Relaxed structures from a DFT study of gaseous B(GeH3)Cl2; name: dichloro(germyl)borane

They can include metastable forms and fragments. An ion may have rearranged or come apart. Learned potentials proposed many of the starting structures.

The neutral form of B(GeH3)Cl2 (1 B, 2 Cl, 1 Ge and 3 H atoms, singlet), relaxed in ωB97X-D3(BJ):
7
pbc="F F F"
B -0.441 0.401 0.981
Ge 0.35 -0.344 -0.771
H -0.757 -0.961 -1.633
H 0.981 0.818 -1.551
H 1.429 -1.394 -0.488
Cl -1.973 1.234 0.968
Cl 0.41 0.246 2.494

The cation of B(GeH3)Cl2 (1 B, 2 Cl, 1 Ge and 3 H atoms, charge +1, doublet), relaxed in ωB97X-D3(BJ):
7
pbc="F F F"
B 0.818 -0.352 -0.951
Ge -0.708 0.289 0.776
H 0.384 0.481 1.82
H -1.317 1.536 0.158
H -1.577 -0.951 0.888
Cl 0.945 -2.017 -1.014
Cl 1.454 1.013 -1.677

The anion of B(GeH3)Cl2 (1 B, 2 Cl, 1 Ge and 3 H atoms, charge -1, doublet), relaxed in ωB97X-D3(BJ):
7
pbc="F F F"
B -0.589 0.135 1.059
Ge 0.309 -0.345 -0.696
H -0.673 -0.899 -1.767
H 1.065 0.787 -1.48
H 1.391 -1.452 -0.552
Cl -2.028 1.281 0.956
Cl 0.526 0.493 2.481

The neutral form of B(GeH3)Cl (1 B, 1 Cl, 1 Ge and 3 H atoms, doublet), relaxed in ωB97X-D3(BJ):
6
pbc="F F F"
B 0.118 -0.348 1.423
Ge -0.279 0.296 -0.49
H -0.255 1.829 -0.502
H 0.726 -0.231 -1.527
H -1.687 -0.174 -0.872
Cl 1.377 -1.373 1.968

The cation of B(GeH3)Cl (1 B, 1 Cl, 1 Ge and 3 H atoms, charge +1, singlet), relaxed in ωB97X-D3(BJ):
6
pbc="F F F"
B 0.523 -0.565 1.037
Ge -0.324 0.349 -0.642
H -0.237 1.827 -0.295
H 0.589 -0.11 -1.767
H -1.728 -0.233 -0.664
Cl 1.177 -1.269 2.33

The anion of B(GeH3)Cl (1 B, 1 Cl, 1 Ge and 3 H atoms, charge -1, singlet), relaxed in ωB97X-D3(BJ):
6
pbc="F F F"
B -0.508 -0.466 1.562
Ge -0.232 0.116 -0.465
H 0.09 1.642 -0.596
H 0.901 -0.564 -1.312
H -1.497 -0.044 -1.368
Cl 1.247 -0.685 2.179
